Relaxed structures from a DFT study of these cases:
- Mo in place of one Si atom in the top plane of the Si-terminated C49-TiSi2(021) surface; axes a < c < b
- Mo in place of one Si atom 0.3 Å below the Si-terminated C49-TiSi2(021) surface; axes a < c < b
- Mo in place of one Si atom 5.1 Å below the Si-terminated C49-TiSi2(021) surface; axes a < c < b
- Mo in place of one Si atom 5.4 Å below the Si-terminated C49-TiSi2(021) surface; axes a < c < b

They can include metastable forms, forms that only their symmetry keeps from distorting, and reference structures, such as a clean host or a free molecule. Many lattices were held, and may come from another functional. Learned potentials proposed many of the starting structures, and made any amorphous part.

A slab (1 Mo, 47 Si and 24 Ti atoms), relaxed in rev-vdW-DF2 with the first 24 atoms held:
72
Lattice="9.3262 0 0 -3.2944 8.7249 0 0 0 25.3" pbc="T T F"
Si 5.663 0.383 5.5
Si 7.674 3.291 5.5
Si 0.358 6.2 5.5
Si 3.088 2.163 5.871
Si 5.099 5.072 5.871
Si -2.217 7.98 5.871
Ti 8.273 0.728 6.526
Ti 0.958 3.636 6.526
Ti 2.968 6.545 6.526
Ti 5.544 2.615 6.798
Ti -1.771 5.523 6.798
Ti 0.239 8.431 6.798
Si 1.403 1.179 7.454
Si 3.414 4.087 7.454
Si 5.425 6.996 7.454
Si 6.144 0.051 7.824
Si 8.154 2.959 7.824
Si 0.839 5.868 7.824
Si 4.296 1.328 8.66
Si 6.307 4.237 8.66
Si -1.009 7.145 8.66
Si 9.037 0.2 9.031
Si 1.721 3.109 9.031
Si 3.732 6.017 9.031
Ti 6.916 1.668 9.702
Ti -0.401 4.574 9.702
Ti 1.611 7.483 9.699
Ti 2.172 0.647 10.005
Ti 4.183 3.55 10.002
Ti 6.199 6.466 10.002
Si 0.049 2.115 10.64
Si 2.055 5.022 10.634
Si 4.07 7.937 10.634
Si 4.779 0.993 10.985
Si 6.789 3.903 10.987
Si -0.524 6.811 10.985
Si 4.949 5.175 11.84
Si 2.95 2.253 11.871
Si -2.349 8.077 11.871
Si 7.673 1.156 12.239
Si 0.345 4.046 12.239
Si 2.364 6.962 12.229
Ti 5.548 2.601 12.841
Ti -1.757 5.523 12.841
Ti 0.242 8.429 12.83
Ti 2.817 4.49 13.142
Ti 4.837 7.412 13.141
Ti 0.805 1.592 13.166
Si 5.995 0.161 13.814
Si 0.683 5.968 13.815
Si 7.999 3.066 13.861
Si 5.509 4.788 14.126
Si 3.474 1.876 14.207
Si -1.811 7.721 14.207
Si 8.933 0.266 15.03
Si 1.622 3.182 15.029
Si 3.67 6.06 15.011
Si 0.965 7.929 15.424
Si 6.29 2.107 15.555
Si -1.033 5.004 15.555
Ti 4.161 3.633 15.936
Ti 6.114 6.456 15.936
Ti 2.12 0.683 16.055
Ti -0.519 2.507 16.326
Ti 1.532 5.476 16.265
Ti 3.46 8.266 16.264
Si 4.637 1.012 17.025
Si -0.592 6.937 17.025
Si 6.577 4.05 17.093
Si 1.961 3.141 17.366
Mo 4.054 5.797 17.419
Si 5.796 8.686 17.367

A slab (1 Mo, 47 Si and 24 Ti atoms), relaxed in rev-vdW-DF2 with the first 24 atoms held:
72
Lattice="9.3262 0 0 -3.2944 8.7249 0 0 0 25.3" pbc="T T F"
Si 5.663 0.383 5.5
Si 7.674 3.291 5.5
Si 0.358 6.2 5.5
Si 3.088 2.163 5.871
Si 5.099 5.072 5.871
Si -2.217 7.98 5.871
Ti 8.273 0.728 6.526
Ti 0.958 3.636 6.526
Ti 2.968 6.545 6.526
Ti 5.544 2.615 6.798
Ti -1.771 5.523 6.798
Ti 0.239 8.431 6.798
Si 1.403 1.179 7.454
Si 3.414 4.087 7.454
Si 5.425 6.996 7.454
Si 6.144 0.051 7.824
Si 8.154 2.959 7.824
Si 0.839 5.868 7.824
Si 4.296 1.328 8.66
Si 6.307 4.237 8.66
Si -1.009 7.145 8.66
Si 9.037 0.2 9.031
Si 1.721 3.109 9.031
Si 3.732 6.017 9.031
Ti 6.916 1.668 9.704
Ti -0.401 4.574 9.704
Ti 1.613 7.482 9.701
Ti 2.172 0.647 10.002
Ti 4.183 3.551 9.997
Ti 6.198 6.467 9.998
Si 0.048 2.116 10.64
Si 2.056 5.023 10.64
Si 4.07 7.935 10.64
Si 4.78 0.996 10.984
Si 6.787 3.905 10.987
Si -0.527 6.809 10.984
Si 4.937 5.184 11.823
Si 2.946 2.261 11.862
Si -2.354 8.076 11.869
Si 7.676 1.156 12.242
Si 0.345 4.046 12.242
Si 2.366 6.96 12.241
Ti 5.549 2.606 12.84
Ti -1.762 5.523 12.841
Ti 0.25 8.423 12.82
Ti 0.809 1.592 13.155
Ti 2.823 4.494 13.154
Ti 4.835 7.405 13.157
Si 6.004 0.168 13.82
Si 0.678 5.957 13.821
Si 7.996 3.07 13.869
Si 5.468 4.818 14.096
Si 3.466 1.861 14.18
Si -1.795 7.727 14.193
Si 8.951 0.272 15.029
Si 1.625 3.168 15.033
Si 3.667 6.057 15.135
Si 1 7.906 15.416
Si 6.309 2.112 15.559
Si -1.039 4.99 15.565
Ti 4.17 3.582 15.898
Ti 6.152 6.467 15.912
Ti 2.143 0.675 16.04
Ti 1.484 5.44 16.25
Ti -0.504 2.499 16.329
Ti 3.484 8.324 16.253
Si 4.648 0.984 17.01
Si -0.57 6.944 17.01
Si 6.505 4.092 17.159
Si 2.01 3.131 17.366
Si 5.833 8.678 17.362
Mo 4.367 5.542 17.492

A slab (1 Mo, 47 Si and 24 Ti atoms), relaxed in rev-vdW-DF2 with the first 24 atoms held:
72
Lattice="9.3262 0 0 -3.2944 8.7249 0 0 0 25.3" pbc="T T F"
Si 5.663 0.383 5.5
Si 7.674 3.291 5.5
Si 0.358 6.2 5.5
Si 3.088 2.163 5.871
Si 5.099 5.072 5.871
Si -2.217 7.98 5.871
Ti 8.273 0.728 6.526
Ti 0.958 3.636 6.526
Ti 2.968 6.545 6.526
Ti 5.544 2.615 6.798
Ti -1.771 5.523 6.798
Ti 0.239 8.431 6.798
Si 1.403 1.179 7.454
Si 3.414 4.087 7.454
Si 5.425 6.996 7.454
Si 6.144 0.051 7.824
Si 8.154 2.959 7.824
Si 0.839 5.868 7.824
Si 4.296 1.328 8.66
Si 6.307 4.237 8.66
Si -1.009 7.145 8.66
Si 9.037 0.2 9.031
Si 1.721 3.109 9.031
Si 3.732 6.017 9.031
Ti 6.914 1.67 9.706
Ti -0.404 4.575 9.706
Ti 1.612 7.482 9.706
Ti 2.175 0.646 10.014
Ti 4.183 3.552 10.003
Ti 6.197 6.465 10.003
Si 0.049 2.116 10.638
Si 2.056 5.026 10.635
Si 4.067 7.934 10.635
Si 4.773 0.998 10.989
Si 6.78 3.91 10.988
Si -0.531 6.816 10.989
Si 4.935 5.185 11.834
Si 2.949 2.263 11.873
Si -2.359 8.076 11.873
Si 7.678 1.146 12.208
Si 0.356 4.045 12.208
Si 2.373 6.957 12.232
Ti 5.548 2.614 12.849
Ti -1.769 5.519 12.849
Ti 0.232 8.436 12.85
Ti 2.827 4.498 13.147
Ti 4.833 7.4 13.147
Ti 0.809 1.59 13.171
Si 6.008 0.164 13.815
Si 8.007 3.061 13.815
Si 0.685 5.955 13.815
Si 5.442 4.835 14.149
Si 3.463 1.893 14.213
Si -1.832 7.725 14.213
Si 8.917 0.261 15.018
Si 1.622 3.199 15.018
Si 3.666 6.062 15.16
Si 1.028 7.886 15.296
Si 6.317 2.114 15.419
Si -1.03 4.977 15.419
Ti 4.186 3.592 15.962
Ti 6.161 6.449 15.962
Ti 2.144 0.667 16.062
Ti -0.493 2.49 16.294
Ti 1.441 5.485 16.253
Ti 3.42 8.348 16.254
Si 6.689 3.972 17.014
Si 4.661 1.394 17.122
Si -0.941 6.781 17.121
Si 9.1 0.023 17.333
Si 1.91 3.112 17.333
Mo 1.111 7.829 17.698

A slab (1 Mo, 47 Si and 24 Ti atoms), relaxed in rev-vdW-DF2 with the first 24 atoms held:
72
Lattice="9.3262 0 0 -3.2944 8.7249 0 0 0 25.3" pbc="T T F"
Si 5.663 0.383 5.5
Si 7.674 3.291 5.5
Si 0.358 6.2 5.5
Si 3.088 2.163 5.871
Si 5.099 5.072 5.871
Si -2.217 7.98 5.871
Ti 8.273 0.728 6.526
Ti 0.958 3.636 6.526
Ti 2.968 6.545 6.526
Ti 5.544 2.615 6.798
Ti -1.771 5.523 6.798
Ti 0.239 8.431 6.798
Si 1.403 1.179 7.454
Si 3.414 4.087 7.454
Si 5.425 6.996 7.454
Si 6.144 0.051 7.824
Si 8.154 2.959 7.824
Si 0.839 5.868 7.824
Si 4.296 1.328 8.66
Si 6.307 4.237 8.66
Si -1.009 7.145 8.66
Si 9.037 0.2 9.031
Si 1.721 3.109 9.031
Si 3.732 6.017 9.031
Ti 6.915 1.672 9.702
Ti -0.401 4.575 9.703
Ti 1.606 7.481 9.702
Ti 2.179 0.653 10.005
Ti 4.18 3.547 10.005
Ti 6.192 6.465 9.999
Si 0.057 2.12 10.644
Si 2.058 5.014 10.644
Si 4.061 7.939 10.625
Si 4.78 0.994 10.991
Si 6.788 3.902 10.984
Si -0.526 6.813 10.984
Si 4.955 5.172 11.849
Si -2.361 8.079 11.849
Si 2.983 2.236 11.92
Si 7.658 1.158 12.224
Si 0.359 4.05 12.248
Si 2.348 6.968 12.224
Ti 5.543 2.634 12.843
Ti -1.752 5.51 12.831
Ti 0.22 8.426 12.843
Ti 4.817 7.416 13.106
Ti 0.829 1.587 13.163
Ti 2.83 4.48 13.163
Si 5.964 0.176 13.794
Si 7.987 3.063 13.847
Si 0.683 5.988 13.846
Si 5.513 4.856 14.159
Si -1.868 7.668 14.159
Si 3.566 1.833 14.365
Si 8.876 0.266 14.969
Si 3.613 6.144 14.969
Si 1.625 3.175 15.051
Si 6.209 2.088 15.498
Si -1.013 4.998 15.513
Si 0.966 7.995 15.497
Ti 1.959 0.577 15.977
Ti 4.173 3.78 15.977
Ti 6.131 6.507 15.999
Ti 3.44 8.368 16.206
Ti -0.524 2.51 16.294
Ti 1.488 5.421 16.293
Mo 4.149 1.43 16.939
Si 6.664 3.959 17.033
Si -0.623 6.908 17.032
Si 9.045 0.103 17.308
Si 3.825 6.043 17.307
Si 2.034 2.892 17.429

A slab (1 Mo, 47 Si and 24 Ti atoms), relaxed in rev-vdW-DF2 with the first 24 atoms held:
72
Lattice="9.3262 0 0 -3.2944 8.7249 0 0 0 25.3" pbc="T T F"
Si 5.663 0.383 5.5
Si 7.674 3.291 5.5
Si 0.358 6.2 5.5
Si 3.088 2.163 5.871
Si 5.099 5.072 5.871
Si -2.217 7.98 5.871
Ti 8.273 0.728 6.526
Ti 0.958 3.636 6.526
Ti 2.968 6.545 6.526
Ti 5.544 2.615 6.798
Ti -1.771 5.523 6.798
Ti 0.239 8.431 6.798
Si 1.403 1.179 7.454
Si 3.414 4.087 7.454
Si 5.425 6.996 7.454
Si 6.144 0.051 7.824
Si 8.154 2.959 7.824
Si 0.839 5.868 7.824
Si 4.296 1.328 8.66
Si 6.307 4.237 8.66
Si -1.009 7.145 8.66
Si 9.037 0.2 9.031
Si 1.721 3.109 9.031
Si 3.732 6.017 9.031
Ti 6.94 1.65 9.667
Ti -0.42 4.614 9.681
Ti 1.567 7.488 9.681
Ti 2.181 0.664 9.995
Ti 4.184 3.555 9.991
Ti 6.181 6.45 9.995
Si 0.038 2.147 10.627
Si 2.03 5.044 10.621
Si 4.037 7.931 10.627
Si 4.885 0.981 11.049
Si 6.84 3.809 11.049
Si -0.608 6.868 10.986
Si 2.997 2.271 11.844
Si 4.966 5.118 11.844
Si -2.522 8.191 11.833
Si 0.29 4.129 12.207
Si 2.272 6.995 12.207
Mo 7.714 1.114 12.342
Ti -1.841 5.602 12.845
Ti 0.141 8.469 12.846
Ti 5.513 2.636 12.935
Ti 0.844 1.737 13.124
Ti 2.769 4.533 13.134
Ti 4.705 7.322 13.124
Si 0.606 6.028 13.822
Si 5.903 0.177 13.877
Si 7.951 3.14 13.877
Si 3.404 1.956 14.229
Si 5.405 4.85 14.229
Si -1.93 7.782 14.182
Si 8.742 0.404 14.848
Si 1.536 3.275 15.027
Si 3.511 6.131 15.027
Si -1.132 5.099 15.488
Si 0.862 7.982 15.488
Si 6.16 2.189 15.657
Ti 1.978 0.754 15.96
Ti 4.025 3.665 16.037
Ti 6.025 6.608 15.959
Ti 1.36 5.507 16.316
Ti -0.628 2.627 16.354
Ti 3.352 8.384 16.354
Si -0.759 6.971 17.044
Si 4.493 1.086 17.089
Si 6.602 4.138 17.089
Si 9.021 0.211 17.207
Si 1.753 3.1 17.34
Si 3.751 5.99 17.339

A slab (1 Mo, 47 Si and 24 Ti atoms), relaxed in rev-vdW-DF2 with the first 24 atoms held:
72
Lattice="9.3262 0 0 -3.2944 8.7249 0 0 0 25.3" pbc="T T F"
Si 5.663 0.383 5.5
Si 7.674 3.291 5.5
Si 0.358 6.2 5.5
Si 3.088 2.163 5.871
Si 5.099 5.072 5.871
Si -2.217 7.98 5.871
Ti 8.273 0.728 6.526
Ti 0.958 3.636 6.526
Ti 2.968 6.545 6.526
Ti 5.544 2.615 6.798
Ti -1.771 5.523 6.798
Ti 0.239 8.431 6.798
Si 1.403 1.179 7.454
Si 3.414 4.087 7.454
Si 5.425 6.996 7.454
Si 6.144 0.051 7.824
Si 8.154 2.959 7.824
Si 0.839 5.868 7.824
Si 4.296 1.328 8.66
Si 6.307 4.237 8.66
Si -1.009 7.145 8.66
Si 9.037 0.2 9.031
Si 1.721 3.109 9.031
Si 3.732 6.017 9.031
Ti 6.909 1.671 9.719
Ti -0.423 4.601 9.717
Ti 1.578 7.496 9.717
Ti 2.24 0.679 9.959
Ti 4.166 3.567 10.03
Ti 6.188 6.39 9.959
Si 2.025 5.047 10.642
Si 0.055 2.139 10.667
Si 4.05 7.918 10.667
Si 4.761 1.013 11.006
Si 6.766 3.913 11.006
Si -0.719 6.945 11.006
Mo -2.793 8.378 11.629
Si 2.94 2.27 11.909
Si 4.946 5.172 11.909
Si 0.302 4.108 12.247
Si 2.295 6.991 12.247
Si 7.654 1.156 12.28
Ti 5.518 2.633 12.882
Ti -1.849 5.563 12.856
Ti 0.174 8.49 12.856
Ti 2.767 4.535 13.157
Ti 0.794 1.698 13.263
Ti 4.724 7.382 13.263
Si 0.601 6.032 13.839
Si 5.937 0.18 13.851
Si 7.96 3.107 13.851
Si -2.018 7.842 14.05
Si 3.437 1.929 14.259
Si 5.442 4.828 14.258
Si 8.857 0.324 15.09
Si 1.598 3.257 15.071
Si 3.549 6.08 15.071
Si 6.229 2.141 15.518
Si -1.115 5.077 15.501
Si 0.888 7.974 15.501
Ti 2.031 0.72 16.02
Ti 6.075 6.571 16.02
Ti 4.085 3.623 16.073
Ti -0.588 2.583 16.316
Ti 1.388 5.487 16.33
Ti 3.408 8.363 16.316
Si -0.711 6.939 17.043
Si 4.626 1.102 17.07
Si 6.635 4.008 17.07
Si 9.085 0.166 17.399
Si 1.786 3.073 17.381
Si 3.788 5.969 17.381
